Relaxed surfaces of W3Ge (Pm-3n)

Miller indices refer to the conventional cell with roughly a = 5.0 Å. A slab's termination, or an adsorbate's site, needn't be the most stable one. Unless it was free, the lattice is the bulk crystal's, which may come from another functional.

A (110) slab (6 Ge and 18 W atoms), relaxed in r2SCAN:
24
Lattice="4.963 0 0 0 7.0187 0 0 0 25.2681" pbc="T T F"
Ge 2.481 6.924 7.473
W 0 6.484 8.286
W 2.481 4.256 8.381
W 1.254 1.734 9.262
W 3.709 1.734 9.262
W 0 4.37 9.736
W 2.481 6.061 10.016
Ge 2.481 3.523 10.929
Ge 0 6.958 10.917
W 0 2.68 11.713
W 2.481 0.897 11.777
W 1.241 5.269 12.634
W 3.722 5.269 12.634
W 0 0.897 13.491
W 2.481 2.68 13.556
Ge 0 3.523 14.339
Ge 2.481 6.958 14.351
W 0 6.061 15.252
W 2.481 4.37 15.532
W 1.227 1.734 16.006
W 3.736 1.734 16.006
W 0 4.256 16.887
W 2.481 6.484 16.982
Ge 0 6.924 17.795

A (110) slab (6 Ge and 18 W atoms), relaxed in r2SCAN with the first 8 atoms held:
24
Lattice="4.963 0 0 0 7.0187 0 0 0 24.3908" pbc="T T F"
Ge 2.481 0 10.879
Ge 0 3.509 10.879
W 2.481 4.387 11.757
W 0 6.141 11.757
W 1.241 1.755 12.634
W 3.722 1.755 12.634
W 0 4.387 13.511
W 2.481 6.141 13.511
Ge 0 0.039 7.503
Ge 2.481 3.47 7.503
W 2.481 0.72 8.258
W 0 2.789 8.258
W 1.241 5.264 9.188
W 3.722 5.264 9.188
W 0 0.975 9.992
W 2.481 2.534 9.992
Ge 0 0.056 14.309
Ge 2.481 3.454 14.309
W 2.481 0.885 15.461
W 0 2.625 15.461
W 1.241 5.264 15.934
W 3.722 5.264 15.934
W 0 0.579 16.851
W 2.481 2.93 16.851

A (100) slab (12 Ge and 36 W atoms), relaxed in r2SCAN:
48
Lattice="7.0187 0 0 0 7.0187 0 0 0 29.629" pbc="T T F"
W 1.755 1.755 7.633
Ge 3.596 3.596 8.404
Ge 6.933 6.933 8.404
W 4.32 0.952 8.798
W 6.208 2.558 8.798
W 0.952 4.32 8.798
W 2.558 6.208 8.798
W 5.264 5.264 9.613
W 1.755 1.755 9.928
W 6.18 0.901 11.111
W 4.348 2.608 11.111
Ge 6.98 3.548 11.136
W 2.608 4.348 11.111
W 0.901 6.18 11.111
Ge 3.548 6.98 11.136
W 5.264 5.264 12.201
W 1.755 1.755 12.411
W 4.385 0.876 13.591
W 6.143 2.633 13.591
Ge 3.522 3.522 13.57
W 0.876 4.385 13.591
W 2.633 6.143 13.591
Ge 7.006 7.006 13.57
W 5.264 5.264 14.757
W 1.755 1.755 14.872
W 6.143 0.875 16.038
W 4.386 2.634 16.038
W 2.634 4.386 16.038
W 0.875 6.143 16.038
Ge 3.497 0.012 16.059
Ge 0.012 3.497 16.059
W 5.264 5.264 17.218
W 1.755 1.755 17.428
Ge 0.038 0.038 18.493
W 4.41 0.838 18.518
W 6.118 2.671 18.518
Ge 3.471 3.471 18.493
W 0.838 4.41 18.518
W 2.671 6.118 18.518
W 5.264 5.264 19.701
W 1.755 1.755 20.016
W 6.067 0.81 20.831
W 4.461 2.699 20.831
W 2.699 4.461 20.831
W 0.81 6.067 20.831
Ge 3.423 0.086 21.225
Ge 0.086 3.423 21.225
W 5.264 5.264 21.996

A (211) slab (12 Ge and 36 W atoms), relaxed in r2SCAN:
48
Lattice="7.0187 0 0 0 8.5962 0 0 0 25.8837" pbc="T T F"
W 2.407 3.724 7.643
W 4.612 8.022 7.643
Ge 6.86 2.844 7.773
Ge 0.159 7.142 7.773
W 1.963 0.689 7.865
W 5.056 4.987 7.865
W 4.229 2.276 8.444
W 2.789 6.574 8.444
W 6.079 0.757 9.396
W 0.94 5.055 9.396
W 1.668 2.126 9.84
W 5.351 6.424 9.84
Ge 3.5 0.036 9.975
Ge 3.519 4.334 9.975
W 6.191 3.61 10.424
W 0.827 7.909 10.424
W 4.379 2.188 11.404
W 2.64 6.486 11.404
Ge 6.992 1.416 11.919
W 1.742 3.542 11.948
Ge 0.027 5.714 11.919
W 5.277 7.84 11.948
W 2.612 0.748 12.427
W 4.407 5.046 12.427
W 6.121 3.55 13.457
W 0.898 7.848 13.457
W 5.251 0.756 13.936
W 1.768 5.055 13.936
Ge 3.483 2.882 13.965
Ge 3.536 7.18 13.965
W 0.869 2.11 14.479
W 6.149 6.408 14.479
W 2.682 0.688 15.46
W 4.337 4.986 15.46
Ge 7.009 4.262 15.909
Ge 0.009 8.56 15.909
W 5.177 2.172 16.044
W 1.841 6.47 16.044
W 2.569 3.541 16.488
W 4.45 7.839 16.488
W 0.72 2.022 17.44
W 6.299 6.32 17.44
W 5.472 3.609 18.019
W 1.547 7.907 18.019
Ge 3.35 1.454 18.11
Ge 3.668 5.752 18.11
W 5.916 0.574 18.241
W 1.103 4.872 18.241

A (111) slab (16 Ge and 48 W atoms), relaxed in r2SCAN:
64
Lattice="7.0187 0 0 0 12.1568 0 0 0 26.2015" pbc="T T F"
W 1.337 4.332 7.439
W 6.557 2.399 7.613
W 5.957 5.339 7.578
Ge 3.387 6.182 8.028
Ge 0.095 11.999 8.044
W 4.512 3.454 8.769
W 5.451 8.181 8.829
W 4.202 0.577 8.869
W 1.838 2.214 8.888
W 0.693 6.552 8.88
W 0.962 9.481 8.94
Ge 3.577 10.135 9.375
Ge 6.998 4.043 9.693
W 1.799 0.084 10.237
W 6.123 1.402 10.182
W 2.724 4.555 10.241
W 5.185 6.158 10.207
W 2.581 7.581 10.222
W 6.207 10.596 10.191
Ge 3.547 2.044 10.997
Ge 7.004 8.103 11.025
W 1.818 10.144 11.624
W 0.868 2.484 11.688
W 5.234 4.076 11.681
W 0.903 5.568 11.665
W 4.341 8.658 11.656
W 4.377 11.587 11.662
Ge 0.005 12.109 12.345
Ge 3.487 6.119 12.385
W 2.653 0.512 13.106
W 5.275 1.999 13.085
W 2.594 3.574 13.12
W 6.104 6.557 13.082
W 1.765 8.132 13.117
W 6.162 9.619 13.095
Ge 6.997 4.012 13.816
Ge 3.515 10.178 13.856
W 0.831 1.472 14.545
W 4.413 4.563 14.537
W 1.725 6.055 14.52
W 4.378 7.646 14.514
W 0.868 10.7 14.539
W 5.327 12.144 14.578
Ge 3.495 2.028 15.177
Ge 0.037 8.087 15.205
W 6.09 2.55 15.979
W 1.676 3.973 15.995
W 6.233 5.575 15.96
W 2.613 8.728 16.02
W 5.308 10.047 15.965
W 2.697 11.691 16.01
Ge 3.489 6.088 16.508
Ge 0.068 12.152 16.826
W 4.472 0.65 17.262
W 4.203 3.578 17.321
W 5.348 7.917 17.313
W 0.693 9.554 17.333
W 1.941 1.95 17.372
W 1.003 6.676 17.432
Ge 6.896 3.949 18.174
Ge 3.604 10.288 18.158
W 2.448 4.792 18.623
W 3.048 7.732 18.588
W 4.846 5.798 18.763

A (210) slab (20 Ge and 60 W atoms), relaxed in r2SCAN:
80
Lattice="4.963 0 0 0 22.1952 0 0 0 25.8376" pbc="T T F"
Ge 0 22.169 7.488
W 0 4.732 8.18
Ge 2.481 14.267 8.175
W 0 15.79 8.172
Ge 2.481 3.311 8.263
W 2.481 0.315 8.421
W 2.481 6.003 8.493
W 2.481 11.491 8.544
W 2.481 17.02 8.53
W 1.238 8.894 8.699
W 3.725 8.894 8.699
W 1.234 20.057 8.702
W 3.729 20.057 8.702
W 0 2.346 9.019
W 0 13.484 9.07
Ge 0 6.764 9.649
Ge 0 17.868 9.573
W 0 11.115 9.949
W 0 0.088 10.19
W 2.481 1.691 10.549
W 2.481 12.799 10.604
W 1.245 4.457 10.679
W 3.718 4.457 10.679
W 2.481 7.18 10.717
W 1.249 15.536 10.681
W 3.714 15.536 10.681
W 2.481 18.281 10.694
Ge 2.481 9.998 10.793
Ge 2.481 21.115 10.798
W 0 8.961 11.306
W 0 20.031 11.301
Ge 0 2.236 11.758
Ge 0 13.274 11.769
W 0 6.69 12.384
W 0 17.777 12.374
W 2.481 2.774 12.844
W 1.242 0.005 12.933
W 3.721 0.005 12.933
Ge 2.481 5.549 12.919
W 1.242 11.093 12.904
W 3.721 11.093 12.904
W 2.481 13.874 12.887
Ge 2.481 16.646 12.919
W 2.481 8.323 12.993
W 2.481 19.419 12.95
W 0 4.408 13.454
W 0 15.516 13.463
Ge 0 8.862 14.08
Ge 0 20.019 14.069
W 0 2.136 14.532
W 0 13.262 14.537
Ge 2.481 1.1 15.045
Ge 2.481 12.177 15.039
W 2.481 3.917 15.12
W 2.481 15.012 15.144
W 1.245 6.641 15.159
W 3.718 6.641 15.159
W 1.249 17.757 15.156
W 3.714 17.757 15.156
W 2.481 20.494 15.233
W 2.481 9.407 15.289
W 0 11.01 15.648
W 0 22.178 15.889
Ge 0 4.334 16.189
Ge 0 15.425 16.265
W 0 8.752 16.819
W 0 19.809 16.767
W 1.238 2.204 17.139
W 3.725 2.204 17.139
W 1.234 13.235 17.136
W 3.729 13.235 17.136
W 2.481 5.094 17.345
W 2.481 16.273 17.307
W 2.481 21.802 17.293
W 2.481 10.782 17.416
Ge 2.481 7.787 17.574
W 0 6.366 17.657
W 0 17.502 17.666
Ge 2.481 19.026 17.663
Ge 0 11.124 18.35

A (321) slab (16 Ge and 48 W atoms), relaxed in r2SCAN with the first 24 atoms held:
64
Lattice="8.5962 0 0 2.8654 10.7213 0 0 0 25.3513" pbc="T T F"
W 7.88 4.786 11.018
W 6.447 7.467 11.018
W 2.149 1.149 11.349
W 3.582 6.509 11.349
Ge 4.298 9.19 11.349
Ge 8.596 9.19 11.349
W 7.88 0.191 11.681
W 6.447 2.872 11.681
W 5.014 0.957 12.344
W 3.582 3.638 12.344
W 0.716 2.68 12.676
Ge 1.433 5.361 12.676
Ge 5.731 5.361 12.676
W 2.149 8.041 12.676
W 7.88 7.084 13.007
W 6.447 9.764 13.007
W 5.014 7.85 13.67
W 3.582 10.53 13.67
Ge 2.865 1.532 14.002
Ge 7.163 1.532 14.002
W 7.88 4.212 14.002
W 9.313 9.573 14.002
W 5.014 3.255 14.334
W 3.582 5.935 14.334
Ge 5.863 10.036 7.519
W 4.895 1.247 7.739
W 8.001 1.684 7.661
W 3.694 3.822 8.03
W 9.219 4.178 8.327
W 2.284 1.84 8.475
Ge 7.178 6.061 8.645
Ge 2.794 6.274 8.595
W 6.529 3.29 8.748
W 7.948 8.687 8.811
W 4.889 7.979 9.044
W 3.705 10.608 9.164
W 6.483 0.465 9.523
W 10.779 8.685 9.779
W 5.035 4.972 10.023
Ge 4.341 2.258 10.118
Ge 8.616 2.298 10.12
W 6.547 10.268 10.067
W 2.137 4.104 10.31
W 9.331 6.722 10.359
W 2.158 3.992 14.986
W 9.346 6.591 15.024
Ge 2.852 8.415 15.229
Ge 7.187 8.425 15.235
W 6.408 5.758 15.336
W 5.003 0.459 15.534
W 0.697 2.026 15.613
W 5.094 10.111 15.657
W 7.833 0.101 16.197
W 6.525 2.786 16.236
W 3.391 2.097 16.566
W 4.947 7.442 16.639
Ge 8.67 4.463 16.735
Ge 4.346 4.636 16.759
W 9.223 8.831 16.867
W 2.266 6.477 17.007
W 7.777 6.921 17.358
W 6.427 9.372 17.609
W 3.245 8.951 17.758
Ge 1.533 0.653 17.881

A (221) slab (28 Ge and 84 W atoms), relaxed in r2SCAN:
112
Lattice="11.0976 0 0 -4.439 13.3171 0 0 0 26.3203" pbc="T T F"
Ge 1.132 0.311 7.483
W 5.496 12.399 7.533
W 7.846 5.682 7.642
W 7.65 0.366 7.939
W 5.321 7.25 8.052
Ge 2.153 4.471 8.21
W 5.386 4.549 8.178
Ge 0.032 10.979 8.184
W 2.963 11.141 8.213
W -0.516 4.179 8.289
W -2.712 10.901 8.288
W 7.525 8.152 8.735
W 9.841 1.455 8.75
Ge 5.529 1.863 8.877
Ge 3.193 8.515 8.946
W 5.544 10.283 8.912
W 3.25 0.387 9.043
W 7.844 3.615 8.979
W 0.984 6.947 9.11
W 1.022 2.176 9.53
W -1.235 8.83 9.543
W -1.589 5.951 9.684
W 3.909 5.806 9.797
W -3.849 12.492 9.853
W 1.66 12.477 9.853
Ge 6.689 5.933 10.017
Ge 4.456 12.558 10.01
W 3.29 2.927 10.271
W 1.03 9.563 10.297
W -1.076 11.727 10.599
W 7.706 1.71 10.672
Ge 9.972 3.369 10.737
W 1.129 5.05 10.668
W 5.449 8.378 10.665
Ge 7.727 9.988 10.716
W 5.538 3.66 11.064
W 3.287 10.32 11.086
Ge 2.236 0.71 11.521
W 10.569 0.736 11.532
W 5.045 0.754 11.473
Ge 0.002 7.38 11.546
W 2.814 7.378 11.47
W 8.365 7.383 11.518
W 7.769 4.416 11.917
W 5.532 11.06 11.929
W 1.122 3.144 12.331
Ge 3.339 4.823 12.313
W -1.125 9.816 12.314
Ge 1.101 11.465 12.329
W 5.521 6.506 12.354
W 3.306 13.16 12.354
W -3.346 11.838 12.745
W -1.116 5.191 12.752
W 3.88 2.227 13.123
W 1.655 8.876 13.148
Ge 6.659 2.22 13.16
W 9.437 2.213 13.197
Ge 4.439 8.878 13.16
W 7.223 8.88 13.172
W 1.127 5.918 13.576
W -1.104 12.565 13.568
W 1.098 1.295 13.99
W 5.572 4.596 13.967
Ge 7.777 6.291 13.991
W -1.094 7.94 14.006
W 3.357 11.25 13.966
Ge 5.54 12.934 14.008
W 5.548 0.023 14.403
W 3.346 6.696 14.391
Ge -0.016 3.729 14.8
W 2.748 3.703 14.788
W 8.273 3.685 14.848
Ge -2.221 10.377 14.774
W 0.513 10.373 14.802
W 6.064 10.378 14.851
W 5.591 7.436 15.234
W 7.779 0.779 15.256
Ge 3.346 1.07 15.583
W 5.611 2.729 15.648
Ge 1.151 7.768 15.604
W -1.143 6.029 15.721
W 3.429 9.378 15.655
W -3.348 12.706 15.652
W 10.027 1.512 16.049
W 7.848 8.193 16.023
Ge 4.422 5.199 16.311
Ge 2.189 11.823 16.304
W 1.629 5.264 16.467
W 7.219 5.28 16.468
W 4.969 11.95 16.523
W -0.63 11.806 16.636
W 1.197 2.263 16.79
W -0.984 8.926 16.778
W -3.203 10.809 17.211
W 5.473 0.824 17.342
W -1.03 4.052 17.277
Ge 7.788 2.576 17.443
W 3.334 7.473 17.408
Ge 5.685 9.241 17.374
W 3.476 2.984 17.57
W 1.353 9.604 17.586
W 2.735 0.26 18.031
W 0.492 6.855 18.032
W 5.915 6.616 18.107
Ge -2.252 6.777 18.136
W 3.493 13.207 18.142
Ge -4.373 13.285 18.111
W 3.558 10.506 18.268
W 5.667 4.073 18.382
W 1.032 12.075 18.679
Ge 1.088 4.128 18.837
W 3.383 5.357 18.787

A (310) slab (28 Ge and 84 W atoms), relaxed in r2SCAN:
112
Lattice="4.963 0 0 0 31.3887 0 0 0 25.7261" pbc="T T F"
Ge 2.481 2.998 7.841
W 2.481 16.308 7.817
Ge 2.481 18.949 7.777
W 1.245 29.028 7.766
W 3.718 29.028 7.766
W 2.481 0.233 7.883
W 0 4.483 8.037
W 0 20.295 8.049
Ge 0 10.864 8.193
Ge 0 26.65 8.259
W 2.481 5.656 8.549
W 0 17.859 8.515
W 0 2.084 8.636
W 2.481 21.498 8.576
W 1.232 8.624 9.107
W 3.731 8.624 9.107
W 2.481 11.129 9.168
Ge 2.481 14.036 9.244
W 0 15.433 9.222
W 1.238 24.464 9.278
W 3.725 24.464 9.278
W 2.481 27.021 9.344
W 0 31.038 9.255
Ge 0 6.345 9.697
Ge 0 22.169 9.72
Ge 2.481 29.824 9.935
W 0 12.987 9.968
W 2.481 16.987 10.03
W 2.481 1.225 10.095
W 0 28.715 10.293
W 1.249 3.901 10.502
W 3.714 3.901 10.502
W 1.246 19.685 10.481
W 3.717 19.685 10.481
W 2.481 6.613 10.86
W 0 10.635 10.884
W 2.481 22.379 10.92
W 0 26.367 11.111
Ge 0 17.319 11.179
Ge 0 1.533 11.297
Ge 2.481 9.416 11.307
W 2.481 12.19 11.439
Ge 2.481 25.18 11.527
W 0 8.257 11.682
W 1.25 14.917 11.847
W 3.713 14.917 11.847
W 2.481 27.85 11.791
W 0 23.988 11.853
W 1.239 30.617 12.162
W 3.724 30.617 12.162
W 2.481 17.691 12.431
W 2.481 1.967 12.498
W 0 5.895 12.461
W 0 21.589 12.467
Ge 0 12.571 12.694
Ge 2.481 4.708 12.863
Ge 2.481 20.403 12.863
Ge 0 28.234 13.032
W 2.481 7.45 13.229
W 0 3.521 13.265
W 0 19.216 13.259
W 2.481 23.115 13.295
W 1.239 10.188 13.564
W 3.724 10.188 13.564
W 2.481 12.955 13.936
W 0 16.818 13.873
W 1.25 25.888 13.879
W 3.713 25.888 13.879
W 0 1.16 14.044
Ge 2.481 15.626 14.199
W 2.481 28.615 14.287
Ge 2.481 0.001 14.42
Ge 0 7.884 14.429
Ge 0 23.486 14.547
W 0 14.438 14.615
W 2.481 18.426 14.806
W 0 30.171 14.842
W 2.481 2.803 14.866
W 1.249 5.515 15.224
W 3.714 5.515 15.224
W 1.246 21.12 15.246
W 3.717 21.12 15.246
W 0 12.091 15.433
W 2.481 8.192 15.631
W 2.481 23.818 15.696
Ge 2.481 10.982 15.791
W 0 27.819 15.758
Ge 0 3.072 16.029
Ge 0 18.636 16.006
W 2.481 13.784 16.382
W 1.238 16.342 16.448
W 3.725 16.342 16.448
W 0 9.767 16.471
W 0 25.373 16.504
Ge 2.481 26.77 16.482
W 1.232 0.792 16.619
W 3.731 0.792 16.619
W 2.481 29.676 16.558
W 0 7.332 17.09
W 2.481 3.76 17.177
W 2.481 19.307 17.15
W 0 22.946 17.211
Ge 0 14.155 17.467
Ge 0 29.941 17.533
W 0 4.934 17.689
W 0 20.511 17.677
W 2.481 9.184 17.843
Ge 2.481 6.419 17.886
Ge 2.481 21.857 17.949
W 2.481 24.498 17.909
W 1.245 11.777 17.96
W 3.718 11.777 17.96
